Relaxed surfaces of Nb3SnCuS6 (P63)

Miller indices refer to the conventional cell with roughly a = 5.8 Å, c = 14.4 Å. A slab's termination, or an adsorbate's site, needn't be the most stable one. Unless it was free, the lattice is the bulk crystal's, which may come from another functional.

A (0001) slab (2 Cu, 6 Nb, 12 S and 2 Sn atoms), relaxed in r2SCAN with the first 8 atoms held:
22
Lattice="5.8393 0 0 -2.9196 5.057 0 0 0 28.2103" pbc="T T F"
S 0.976 1.721 12.407
S -1.917 3.351 12.407
S 0.941 5.042 12.407
Cu 0 0 13.532
Sn 2.92 1.686 14.679
S -0.933 1.68 16.544
S 1.931 3.409 16.544
S -0.998 5.025 16.544
Sn 0 3.371 7.612
S 3.921 0.056 9.24
S 1.007 1.634 9.24
S 3.831 3.368 9.24
Nb 0 0 10.801
Nb 2.92 1.686 10.829
Nb 0 3.371 10.806
Nb 0 0 18.077
Nb 2.92 1.686 18.106
Nb 0 3.371 18.109
S 1.994 0.001 19.684
S 4.841 1.727 19.684
S 1.924 3.329 19.684
Cu 0 0 20.698

A (0001) slab (4 Cu, 12 Nb, 24 S and 4 Sn atoms), relaxed in r2SCAN with the first 16 atoms held:
44
Lattice="5.8393 0 0 0 10.1139 0 0 0 29.3575" pbc="T T F"
S 0.976 1.721 12.407
S 3.922 3.351 12.407
S 0.941 5.042 12.407
S 3.896 6.778 12.407
S 1.002 8.408 12.407
S 3.861 10.099 12.407
Cu 0 0 13.532
Cu 2.92 5.057 13.532
Sn 2.92 1.686 14.679
Sn 0 6.743 14.679
S 4.906 1.68 16.544
S 1.931 3.409 16.544
S 4.841 5.025 16.544
S 1.986 6.737 16.544
S 4.851 8.466 16.544
S 1.922 10.082 16.544
Sn 2.952 8.429 7.647
S 3.924 0.063 9.276
S 0.973 1.699 9.277
S 3.877 3.368 9.288
S 0.966 5.045 9.278
S 3.927 6.682 9.278
S 0.931 8.427 9.266
Nb 0.027 0.02 10.809
Nb 2.897 1.7 10.836
Nb 5.827 3.371 10.812
Nb 2.893 5.036 10.805
Nb 0.025 6.728 10.838
Nb 2.929 8.429 10.838
Nb 2.903 1.682 18.105
Nb 0.001 3.366 18.094
Nb 2.897 5.056 18.094
Nb 0.032 6.766 18.113
Nb 2.926 8.416 18.13
Nb 0.008 10.111 18.091
S 1.914 3.321 19.642
S 4.894 5.092 19.636
S 1.948 6.744 19.72
S 4.856 8.397 19.696
S 1.994 10.106 19.696
S 4.79 1.763 19.756
Cu 0.002 0.028 20.709
Cu 2.874 4.944 20.878
Sn 4.98 3.669 21.794
